Computed properties of PbSn4S5 (R-3m)

PbSn4S5 was modelled from PbSn4Te5 (R-3m; itself a constructed crystal) by replacing Te by S.

The geometry is from r2SCAN (VASP, 450 eV cutoff) under symmetry constraints. Values from PBEsol (VASP), the machine-learned potential PET-MAD-S 1.6 and TM (VASP) follow a separate relaxation.

Computing times, on virtual CPUs of a shared AMD EPYC server
Method | k-points | One run
r2SCAN (VASP) | 7×7×7 | 3.1 min on 6 CPUs
PBEsol (VASP) | 7×7×7 | 4.1 min on 2 CPUs
TM (VASP) | 7×7×7 | 2.6 min on 8 CPUs
HSE06 (VASP) | 4×4×4 | 16 min on 16 CPUs
PET-MAD-S 1.6 | n/a | under 1 s on 1 CPU
One run is the wall time to compute the 10-atom cell from scratch, at fixed geometry with those k-points, plus any analysis of its bands, orbitals and charges, which differs between methods.

The formation energy's elemental references include the S8 molecule. TM is Tao and Mo's meta-GGA, which comes from an expansion of the density matrix.

Property | Method and value
Formation energy (eV/atom) | r2SCAN gives −0.450, PBEsol gives −0.476, PET-MAD-S 1.6 gives −0.479, TM gives −0.510
Volume per atom (Å³) | r2SCAN gives 24.94, PBEsol gives 24.06, PET-MAD-S 1.6 gives 25.17, TM gives 24.34
Bulk modulus (GPa) | PET-MAD-S 1.6 gives 55

It has no band gap in r2SCAN.

At 0 K, PET-MAD-S 1.6 finds it unstable, with imaginary vibration at the zone centre (down to 55i cm⁻¹).

The crystal is trigonal (R-3m). Its primitive cell in extended XYZ format, in Å:
10
Lattice="2.0655 3.5776 0 -2.0655 3.5776 0 0 -2.3851 16.8717" pbc="T T T"
Sn 0 0 10.103
Sn 0 4.77 6.768
Sn 0 2.385 3.434
Sn 0 2.385 13.438
S 0 2.385 8.436
S 0 0 5.104
S 0 4.77 11.768
S 0 0 15.093
S 0 4.77 1.779
Pb 0 0 0

Sn has 6 S at 2.90 to 2.91 Å; Pb has 6 S at 2.98 Å.